Relaxed crystal structures

BaPdS6 (P42/m), relaxed in r2SCAN+rVV10:
{"group": "P4_2/m", "cell": {"a": 7.623, "c": 6.893}, "sites": [["Pd", "2e", 0, 0, 0.25], ["Ba", "2d", 0.5, 0, 0], ["S", "8k", 0.226, 0.2117, 0.2469], ["S", "4j", 0.1883, 0.3648, 0]]}

Rb2PdS6 (I4/m), relaxed in r2SCAN+rVV10:
{"group": "I4/m", "cell": {"a": 11.961, "c": 7.254}, "sites": [["Pd", "4d", 0, 0.5, 0.25], ["Rb", "8h", 0.1652, 0.2209, 0], ["S", "16i", 0.1918, 0.4579, 0.2311], ["S", "8h", 0.2505, 0.5405, 0]]}

Na2PdS6 (I4/m), relaxed in r2SCAN+rVV10:
{"group": "I4/m", "cell": {"a": 10.692, "c": 6.908}, "sites": [["Pd", "4d", 0, 0.5, 0.25], ["Na", "8h", 0.1655, 0.2374, 0], ["S", "16i", 0.2157, 0.4585, 0.24], ["S", "8h", 0.2793, 0.5547, 0]]}

RbBaPdS7 (Cm), relaxed in r2SCAN+rVV10:
{"group": "Im", "cell": {"a": 12.109, "b": 6.893, "c": 12.22, "beta": 90.14}, "sites": [["Pd", "4b", 0, 0.2501, 0.5], ["Ba", "2a", 0.1388, 0, 0.2085], ["Ba", "2a", 0.7898, 0, 0.1367], ["Rb", "2a", 0.87, 0, 0.797], ["Rb", "2a", 0.201, 0, 0.8669], ["S", "4b", 0.1819, 0.2414, 0.4338], ["S", "4b", 0.5676, 0.2407, 0.1793], ["S", "4b", 0.8184, 0.2405, 0.5676], ["S", "4b", 0.4335, 0.2423, 0.8185], ["S", "2a", 0.2615, 0, 0.4995], ["S", "2a", 0.4987, 0, 0.2543], ["S", "2a", 0.7435, 0, 0.4987], ["S", "2a", 0.5002, 0, 0.7417], ["S", "4b", 0.9957, 0.154, 0.0194]]}

CsBaPdS7 (Cm), relaxed in r2SCAN+rVV10:
{"group": "Im", "cell": {"a": 12.326, "b": 6.86, "c": 12.668, "beta": 90.43}, "sites": [["Pd", "4b", 0, 0.2498, 0.5], ["Ba", "2a", 0.1404, 0, 0.2144], ["Ba", "2a", 0.791, 0, 0.1399], ["Cs", "2a", 0.8749, 0, 0.8048], ["Cs", "2a", 0.196, 0, 0.8696], ["S", "4b", 0.1782, 0.2424, 0.4359], ["S", "4b", 0.5712, 0.2413, 0.1707], ["S", "4b", 0.823, 0.2428, 0.5701], ["S", "4b", 0.4349, 0.2466, 0.824], ["S", "2a", 0.2565, 0, 0.4991], ["S", "2a", 0.5067, 0, 0.2457], ["S", "2a", 0.7474, 0, 0.507], ["S", "2a", 0.4984, 0, 0.7513], ["S", "4b", 0.9958, 0.1546, 0.0356]]}

RbBaPdS7 (C2/m), relaxed in r2SCAN+rVV10:
{"group": "I2/m", "cell": {"a": 11.914, "b": 6.899, "c": 12.466, "beta": 92.96}, "sites": [["Pd", "4h", 0, 0.2481, 0.5], ["Rb", "4i", 0.1458, 0, 0.2132], ["Ba", "4i", 0.8021, 0, 0.1273], ["S", "8j", 0.1824, 0.2408, 0.4389], ["S", "8j", 0.5749, 0.2403, 0.1788], ["S", "4i", 0.2616, 0, 0.5076], ["S", "4i", 0.5078, 0, 0.2528], ["S", "4g", 0, 0.154, 0]]}

NaBaPdS7 (C2/m), no spin, relaxed in r2SCAN+rVV10:
{"group": "I2/m", "cell": {"a": 11.946, "b": 6.82, "c": 11.5, "beta": 90.59}, "sites": [["Pd", "4h", 0, 0.2511, 0.5], ["Na", "4i", 0.114, 0, 0.209], ["Ba", "4i", 0.7889, 0, 0.1178], ["S", "8j", 0.1789, 0.2402, 0.4122], ["S", "8j", 0.5762, 0.2442, 0.188], ["S", "4i", 0.2611, 0, 0.483], ["S", "4i", 0.5119, 0, 0.2734], ["S", "4g", 0, 0.1566, 0]]}

BaPdSe2S4 (P42/m), relaxed in r2SCAN+rVV10:
{"group": "P4_2/m", "cell": {"a": 7.536, "c": 7.145}, "sites": [["Pd", "2e", 0, 0, 0.25], ["Ba", "2d", 0.5, 0, 0], ["S", "8k", 0.2328, 0.209, 0.2533], ["Se", "4j", 0.2055, 0.3821, 0]]}
